Relaxed structures: Fm-3m ScN(100) on P-1 HfZrO4(001) [baddeleyite (001)]

5 cells of ScN(100) on 2 of HfZrO4(001), with [03-1] along [1-10]; the film is strained by +3.2% and +1.6% in the plane and −0.8% along its normal. The learned potential PET-MAD placed the film on the substrate, for up to three pairs of terminations. DFT then relaxed up to 6 Å on each side of the interface, with the rest of the substrate held and the rest of the film rigid, and the same atoms of each slab alone.

The interface (16 Hf, 50 N, 64 O, 50 Sc and 16 Zr atoms), relaxed in r2SCAN+rVV10:
196
Lattice="-5.1058 5.1936 0 -5.1307 -5.1936 0 0 0 56" pbc="T T F"
O -7.438 -1.474 6.991
O -2.32 -1.474 6.991
O -5.143 -4.119 7.333
O -5.13 1.075 7.333
Zr -8.68 -0.184 7.887
Zr -3.561 -0.184 7.887
Hf -6.309 -2.714 8.168
Hf -6.297 2.479 8.168
O -4.774 -1.516 8.649
O -4.761 3.677 8.649
O -7.875 1.356 9.056
O -2.757 1.356 9.056
O -7.499 -1.195 9.561
O -2.381 -1.195 9.561
O -5.559 -3.468 10.097
O -5.547 1.725 10.097
Hf -3.865 -2.338 10.472
Hf -3.852 2.856 10.472
Zr -6.73 0.26 10.854
Zr -1.612 0.26 10.854
O -5.064 -0.885 11.217
O -5.051 4.308 11.217
O -8.319 1.36 11.813
O -3.2 1.36 11.813
O -7.856 -1.332 12.123
O -2.737 -1.332 12.123
O -6.02 0.894 12.809
O -0.902 0.894 12.809
Zr -9.411 -0.194 13.084
Zr -4.292 -0.194 13.084
Hf -7.201 -2.783 13.512
Hf -7.189 2.41 13.512
O -5.474 -1.713 13.789
O -5.461 3.48 13.789
O -8.753 1.296 14.493
O -3.635 1.296 14.493
O -8.27 -1.251 14.709
O -3.152 -1.251 14.709
O -6.444 -3.435 15.412
O -6.431 1.758 15.412
Hf -4.716 -2.366 15.689
Hf -4.704 2.828 15.689
Zr -7.612 0.239 16.117
Zr -2.494 0.239 16.117
O -5.885 -0.85 16.392
O -5.872 4.344 16.392
O -4.086 -3.826 17.105
O -4.074 1.368 17.105
O -8.694 -1.334 17.32
O -3.575 -1.334 17.32
O -6.883 0.883 18.033
O -1.764 0.883 18.033
Zr -5.155 -0.206 18.308
Zr -5.142 4.988 18.308
Hf -2.945 -2.794 18.736
Hf -2.933 2.399 18.736
O -6.336 -1.725 19.013
O -6.324 3.469 19.013
O -4.51 -3.909 19.716
O -4.497 1.284 19.716
O -4.014 -1.262 19.932
O -4.002 3.932 19.932
O -7.294 1.747 20.636
O -2.175 1.747 20.636
Hf -5.579 -2.377 20.913
Hf -5.566 2.817 20.913
Zr -8.475 0.228 21.341
Zr -3.357 0.228 21.341
O -6.747 -0.861 21.616
O -1.629 -0.861 21.616
O -4.964 -3.848 22.306
O -4.945 1.314 22.303
O -4.412 -1.354 22.52
O -4.453 3.821 22.499
O -2.601 0.85 23.265
O -7.777 0.929 23.316
Zr -6.064 -0.247 23.524
Zr -0.803 -0.174 23.545
Hf -3.745 -2.609 23.954
Hf -3.913 2.333 23.973
O -7.221 -1.874 24.157
O -2.174 -1.515 24.685
O -5.577 1.308 24.785
O -5.08 -3.828 24.91
O -4.6 4.096 25.008
O -5.008 -1.253 25.108
O -3.204 1.702 25.835
Hf -6.533 -2.693 25.884
Zr -5.181 0.644 26.649
Zr -9.046 -0.046 26.654
Hf -1.929 -1.461 26.782
O -8.021 1.754 26.85
O -7.005 -0.94 26.882
O -0.889 0.391 27.012
O -5.295 2.702 27.124
O -3.681 -0.512 27.198
N -9.006 -0.296 28.882
N -5.791 0.647 29.022
N -1.892 -1.465 29.084
Sc -6.915 -1.392 29.054
Sc -0.873 0.791 29.092
Sc -8.022 1.752 29.077
Sc -4.842 2.732 29.098
N -4.966 -2.469 29.18
Sc -3.857 -0.405 29.211
N -2.811 1.804 29.194
Sc -4.918 -2.438 31.32
Sc -1.806 -1.396 31.298
N -6.966 -1.342 31.297
Sc -9 -0.34 31.303
Sc -5.934 0.672 31.29
N -0.806 0.656 31.309
N -7.971 1.692 31.272
Sc -2.854 1.747 31.317
N -4.899 2.786 31.306
N -3.878 -0.362 31.355
N -4.917 -2.44 33.528
Sc -6.959 -1.387 33.521
N -1.84 -1.407 33.524
Sc -3.878 -0.354 33.524
N -8.999 -0.348 33.507
N -5.925 0.694 33.516
Sc -0.808 0.688 33.523
Sc -7.966 1.726 33.522
N -2.847 1.735 33.534
Sc -4.902 2.759 33.523
Sc -4.911 -2.431 35.736
N -6.956 -1.392 35.736
Sc -1.837 -1.392 35.736
Sc -9.001 -0.353 35.736
N -3.882 -0.353 35.736
Sc -5.927 0.686 35.736
N -0.809 0.686 35.736
N -7.972 1.724 35.736
Sc -2.854 1.724 35.736
N -4.899 2.763 35.736
N -4.911 -2.431 37.969
Sc -6.956 -1.392 37.969
N -1.837 -1.392 37.969
N -9.001 -0.353 37.969
Sc -3.882 -0.353 37.969
N -5.927 0.686 37.969
Sc -0.809 0.686 37.969
Sc -7.972 1.724 37.969
N -2.854 1.724 37.969
Sc -4.899 2.763 37.969
Sc -4.911 -2.431 40.203
N -6.956 -1.392 40.203
Sc -1.837 -1.392 40.203
Sc -9.001 -0.353 40.203
N -3.882 -0.353 40.203
Sc -5.927 0.686 40.203
N -0.809 0.686 40.203
N -7.972 1.724 40.203
Sc -2.854 1.724 40.203
N -4.899 2.763 40.203
N -4.911 -2.431 42.436
Sc -6.956 -1.392 42.436
N -1.837 -1.392 42.436
N -9.001 -0.353 42.436
Sc -3.882 -0.353 42.436
N -5.927 0.686 42.436
Sc -0.809 0.686 42.436
Sc -7.972 1.724 42.436
N -2.854 1.724 42.436
Sc -4.899 2.763 42.436
Sc -4.911 -2.431 44.67
N -6.956 -1.392 44.67
Sc -1.837 -1.392 44.67
Sc -9.001 -0.353 44.67
N -3.882 -0.353 44.67
Sc -5.927 0.686 44.67
N -0.809 0.686 44.67
N -7.972 1.724 44.67
Sc -2.854 1.724 44.67
N -4.899 2.763 44.67
N -4.912 -2.432 46.888
Sc -6.953 -1.392 46.872
N -1.838 -1.393 46.888
N -9.001 -0.354 46.888
Sc -3.88 -0.353 46.872
N -5.928 0.684 46.888
Sc -0.806 0.685 46.872
Sc -7.969 1.724 46.872
N -2.854 1.723 46.888
Sc -4.896 2.763 46.872
Sc -4.911 -2.433 49.013
N -6.956 -1.393 49.044
Sc -1.837 -1.394 49.013
Sc -9 -0.355 49.013
N -3.882 -0.354 49.044
Sc -5.927 0.683 49.013
N -0.809 0.684 49.044
N -7.972 1.723 49.044
Sc -2.853 1.722 49.013
N -4.899 2.762 49.044

The strained slab of Fm-3m ScN(100) alone (50 N and 50 Sc atoms), relaxed in r2SCAN+rVV10:
100
Lattice="-5.1058 5.1936 0 -5.1307 -5.1936 0 0 0 33.6" pbc="T T F"
N -4.919 -2.434 6.843
N -1.845 -1.395 6.843
N -9.008 -0.356 6.843
N -5.935 0.682 6.843
N -2.862 1.721 6.843
Sc -6.964 -1.397 6.853
Sc -3.89 -0.358 6.853
Sc -0.817 0.681 6.853
Sc -7.98 1.72 6.853
Sc -4.906 2.758 6.853
Sc -4.919 -2.435 9
N -6.964 -1.396 8.993
Sc -1.846 -1.396 9
Sc -9.009 -0.358 9
N -3.89 -0.357 8.993
Sc -5.935 0.681 9
N -0.817 0.682 8.993
N -7.98 1.72 8.993
Sc -2.862 1.72 9
N -4.906 2.759 8.993
N -4.919 -2.434 11.222
Sc -6.964 -1.396 11.221
N -1.845 -1.395 11.222
N -9.008 -0.357 11.222
Sc -3.89 -0.358 11.221
N -5.935 0.682 11.222
Sc -0.817 0.681 11.221
Sc -7.98 1.72 11.221
N -2.861 1.721 11.222
Sc -4.907 2.758 11.221
Sc -4.919 -2.435 13.431
N -6.964 -1.396 13.431
Sc -1.845 -1.396 13.431
Sc -9.008 -0.357 13.431
N -3.89 -0.357 13.431
Sc -5.935 0.681 13.431
N -0.817 0.681 13.431
N -7.98 1.72 13.431
Sc -2.862 1.72 13.431
N -4.906 2.759 13.431
N -4.919 -2.435 15.665
Sc -6.964 -1.396 15.665
N -1.845 -1.396 15.665
N -9.008 -0.357 15.665
Sc -3.89 -0.357 15.665
N -5.935 0.681 15.665
Sc -0.817 0.681 15.665
Sc -7.98 1.72 15.665
N -2.862 1.72 15.665
Sc -4.906 2.759 15.665
Sc -4.919 -2.435 17.898
N -6.964 -1.396 17.898
Sc -1.845 -1.396 17.898
Sc -9.008 -0.357 17.898
N -3.89 -0.357 17.898
Sc -5.935 0.681 17.898
N -0.817 0.681 17.898
N -7.98 1.72 17.898
Sc -2.862 1.72 17.898
N -4.906 2.759 17.898
N -4.919 -2.435 20.132
Sc -6.964 -1.396 20.132
N -1.845 -1.396 20.132
N -9.008 -0.357 20.132
Sc -3.89 -0.357 20.132
N -5.935 0.681 20.132
Sc -0.817 0.681 20.132
Sc -7.98 1.72 20.132
N -2.862 1.72 20.132
Sc -4.906 2.759 20.132
Sc -4.919 -2.435 22.366
N -6.964 -1.396 22.366
Sc -1.845 -1.396 22.366
Sc -9.008 -0.357 22.366
N -3.89 -0.357 22.366
Sc -5.935 0.681 22.366
N -0.817 0.681 22.366
N -7.98 1.72 22.366
Sc -2.862 1.72 22.366
N -4.906 2.759 22.366
N -4.92 -2.436 24.583
Sc -6.961 -1.396 24.568
N -1.846 -1.397 24.583
N -9.009 -0.358 24.583
Sc -3.888 -0.357 24.568
N -5.936 0.68 24.583
Sc -0.814 0.681 24.568
Sc -7.977 1.72 24.568
N -2.862 1.719 24.583
Sc -4.904 2.759 24.568
Sc -4.918 -2.437 26.709
N -6.964 -1.397 26.74
Sc -1.845 -1.398 26.709
Sc -9.008 -0.359 26.709
N -3.89 -0.358 26.74
Sc -5.935 0.679 26.709
N -0.817 0.68 26.74
N -7.98 1.719 26.74
Sc -2.861 1.718 26.709
N -4.906 2.758 26.74

The interface (16 Hf, 50 N, 64 O, 50 Sc and 16 Zr atoms), relaxed in r2SCAN+rVV10:
196
Lattice="-5.1058 5.1936 0 -5.1307 -5.1936 0 0 0 56" pbc="T T F"
O -7.01 -1.061 6.979
O -1.892 -1.061 6.979
O -4.662 -3.581 7.3
O -4.649 1.612 7.3
Hf -3.125 -2.327 7.903
Hf -3.113 2.866 7.903
Zr -5.858 0.219 8.108
Zr -0.74 0.219 8.108
O -4.362 -1.016 8.644
O -4.349 4.178 8.644
O -7.433 1.336 9.04
O -2.315 1.336 9.04
O -7.093 -1.351 9.562
O -1.974 -1.351 9.562
O -5.138 -4.221 10.079
O -5.126 0.973 10.079
Zr -8.574 -0.189 10.473
Zr -3.456 -0.189 10.473
Hf -6.318 -2.779 10.855
Hf -6.305 2.415 10.855
O -4.654 -1.647 11.22
O -4.642 3.546 11.22
O -7.881 1.329 11.806
O -2.763 1.329 11.806
O -7.433 -1.22 12.123
O -2.314 -1.22 12.123
O -5.581 -3.424 12.794
O -5.569 1.769 12.794
Hf -3.854 -2.354 13.071
Hf -3.841 2.839 13.071
Zr -6.75 0.25 13.499
Zr -1.632 0.25 13.499
O -5.022 -0.838 13.774
O -5.01 4.355 13.774
O -8.329 1.379 14.486
O -3.211 1.379 14.486
O -7.831 -1.323 14.702
O -2.713 -1.323 14.702
O -6.02 0.894 15.415
O -0.902 0.894 15.415
Zr -9.411 -0.194 15.69
Zr -4.292 -0.194 15.69
Hf -7.201 -2.783 16.118
Hf -7.189 2.41 16.118
O -5.474 -1.713 16.395
O -5.461 3.48 16.395
O -8.753 1.296 17.098
O -3.635 1.296 17.098
O -8.27 -1.251 17.314
O -3.152 -1.251 17.314
O -6.444 -3.435 18.018
O -6.431 1.758 18.018
Hf -4.716 -2.366 18.295
Hf -4.704 2.828 18.295
Zr -7.612 0.239 18.723
Zr -2.494 0.239 18.723
O -5.885 -0.85 18.998
O -5.872 4.344 18.998
O -4.086 -3.826 19.71
O -4.074 1.368 19.71
O -8.694 -1.334 19.926
O -3.575 -1.334 19.926
O -6.883 0.883 20.639
O -1.764 0.883 20.639
Zr -5.155 -0.206 20.914
Zr -5.142 4.988 20.914
Hf -2.945 -2.794 21.342
Hf -2.933 2.399 21.342
O -6.336 -1.725 21.619
O -6.324 3.469 21.619
O -4.516 -3.91 22.288
O -4.46 1.27 22.31
O -4.029 3.934 22.518
O -3.999 -1.282 22.572
O -7.203 1.582 23.203
O -2.08 1.646 23.189
Hf -5.592 2.805 23.525
Hf -5.587 -2.298 23.569
Zr -8.557 0.227 23.861
Zr -3.323 0.21 24.036
O -7.137 -1.168 24.513
O -1.828 -1.207 24.566
O -4.571 -3.574 24.839
O -4.9 1.416 24.844
O -4.483 4.036 25.104
O -4.669 -1.084 25.168
O -2.444 1.142 25.747
Hf -2.917 2.951 26.092
Zr -1.063 -1.002 26.578
Zr -5.564 0.503 26.639
Hf -4.317 -2.665 26.7
O -7.367 1.42 26.79
O -6.267 -1.631 27.031
O -5.248 -4.577 27.13
O -3.107 -1.05 27.105
O -4.703 2.572 27.1
N -5.373 0.475 28.862
N -4.303 -2.679 29.01
Sc -6.466 -1.63 29.126
Sc -3.24 -0.491 29.064
Sc -7.431 1.456 29.055
Sc -4.312 2.627 29.137
N -6.308 3.75 29.075
Sc -5.343 -4.668 29.166
N -8.38 -0.575 29.205
N -2.335 1.588 29.193
Sc -4.331 -2.591 31.292
N -6.34 -1.568 31.322
Sc -8.421 -0.523 31.33
N -3.326 -0.544 31.292
Sc -5.349 0.497 31.317
N -7.373 1.54 31.258
Sc -2.287 1.536 31.325
N -4.364 2.562 31.333
Sc -6.364 3.613 31.283
N -5.354 -4.673 31.351
Sc -5.365 -4.686 33.526
N -4.317 -2.612 33.52
Sc -6.381 -1.572 33.528
N -8.416 -0.535 33.537
Sc -3.299 -0.544 33.526
N -5.356 0.504 33.508
N -2.283 1.548 33.539
Sc -7.398 1.552 33.526
Sc -4.327 2.582 33.527
N -6.379 3.624 33.525
N -5.365 -4.687 35.739
Sc -4.336 -2.61 35.739
N -6.381 -1.571 35.739
Sc -8.426 -0.532 35.739
N -3.308 -0.532 35.739
Sc -5.352 0.506 35.739
N -7.397 1.545 35.739
Sc -2.279 1.545 35.739
N -4.324 2.584 35.739
Sc -6.368 3.622 35.739
Sc -5.365 -4.687 37.972
N -4.336 -2.61 37.972
Sc -6.381 -1.571 37.972
N -8.426 -0.532 37.972
Sc -3.308 -0.532 37.972
N -5.352 0.506 37.972
Sc -7.397 1.545 37.972
N -2.279 1.545 37.972
Sc -4.324 2.584 37.972
N -6.368 3.622 37.972
N -5.365 -4.687 40.206
Sc -4.336 -2.61 40.206
N -6.381 -1.571 40.206
Sc -8.426 -0.532 40.206
N -3.308 -0.532 40.206
Sc -5.352 0.506 40.206
N -7.397 1.545 40.206
Sc -2.279 1.545 40.206
N -4.324 2.584 40.206
Sc -6.368 3.622 40.206
Sc -5.365 -4.687 42.439
N -4.336 -2.61 42.439
Sc -6.381 -1.571 42.439
N -8.426 -0.532 42.439
Sc -3.308 -0.532 42.439
N -5.352 0.506 42.439
Sc -7.397 1.545 42.439
N -2.279 1.545 42.439
Sc -4.324 2.584 42.439
N -6.368 3.622 42.439
N -5.365 -4.687 44.673
Sc -4.336 -2.61 44.673
N -6.381 -1.571 44.673
Sc -8.426 -0.532 44.673
N -3.308 -0.532 44.673
Sc -5.352 0.506 44.673
N -7.397 1.545 44.673
Sc -2.279 1.545 44.673
N -4.324 2.584 44.673
Sc -6.368 3.622 44.673
Sc -5.362 -4.687 46.875
N -4.337 -2.611 46.891
Sc -6.378 -1.571 46.875
N -8.426 -0.533 46.891
Sc -3.305 -0.532 46.875
N -5.353 0.505 46.891
Sc -7.394 1.545 46.875
N -2.28 1.544 46.891
Sc -4.321 2.584 46.875
N -6.369 3.621 46.891
N -5.365 -4.688 49.047
Sc -4.336 -2.612 49.017
N -6.381 -1.572 49.047
Sc -8.425 -0.534 49.017
N -3.308 -0.533 49.047
Sc -5.352 0.504 49.017
N -7.397 1.544 49.047
Sc -2.279 1.543 49.017
N -4.324 2.583 49.047
Sc -6.368 3.62 49.017
